Relaxed crystal structures

Tl6VI8 (Fm-3m), relaxed in r2SCAN+U+rVV10:
{"group": "Fm-3m", "cell": {"a": 13.762}, "sites": [["Tl", "24d", 0, 0.25, 0.25], ["V", "4a", 0, 0, 0], ["I", "8c", 0.25, 0.25, 0.25], ["I", "24e", 0.2125, 0, 0]]}

VI3 (P-1), relaxed in r2SCAN+U+rVV10:
{"group": "P-1", "cell": {"a": 6.951, "b": 6.953, "c": 7.762, "alpha": 90, "beta": 63.51, "gamma": 60.84}, "sites": [["V", "2i", 0.1724, 0.1717, 0.4989], ["I", "2i", 0.0048, 0.073, 0.2647], ["I", "2i", 0.3073, 0.421, 0.2599], ["I", "2i", 0.3379, 0.2271, 0.7409]]}

TlVI3 (P63/mmc), relaxed in r2SCAN+U+rVV10:
{"group": "P6_3/mmc", "cell": {"a": 7.873, "c": 6.606}, "sites": [["Tl", "2d", "1/3", "2/3", 0.75], ["V", "2a", 0, 0, 0], ["I", "6h", 0.169, 0.338, 0.25]]}

TlVI4 (P-1), relaxed in r2SCAN+U+rVV10:
{"group": "P-1", "cell": {"a": 9.416, "b": 7.224, "c": 7.086, "alpha": 94.72, "beta": 111.09, "gamma": 75.69}, "sites": [["Tl", "2i", 0.5216, 0.8132, 0.1687], ["V", "2i", -0.1122, 0.2759, 0.4102], ["I", "2i", 0.3893, 0.7665, 0.5795], ["I", "2i", 0.9405, 0.9157, 0.2256], ["I", "2i", 0.1631, 0.3592, 0.4067], ["I", "2i", 0.752, 0.4372, 0.0327]]}

Tl3VI6 (R3), relaxed in r2SCAN+U+rVV10:
{"group": "R3", "cell": {"a": 8.492, "c": 19.451}, "sites": [["V", "3a", 0, 0, 0], ["Tl", "3a", 0, 0, 0.5069], ["Tl", "3a", 0, 0, 0.2982], ["Tl", "3a", 0, 0, 0.7769], ["I", "9b", 0.2445, 0.2923, 0.0795], ["I", "9b", 0.7503, 0.7187, 0.9159]]}

TlVI4 (I41/a), relaxed in r2SCAN+U+rVV10:
{"group": "I4_1/a", "origin": 2, "cell": {"a": 7.521, "c": 17.377}, "sites": [["V", "4a", 0, 0.25, 0.125], ["Tl", "4b", 0, 0.25, 0.625], ["I", "16f", 0.1464, -0.0038, 0.205]]}
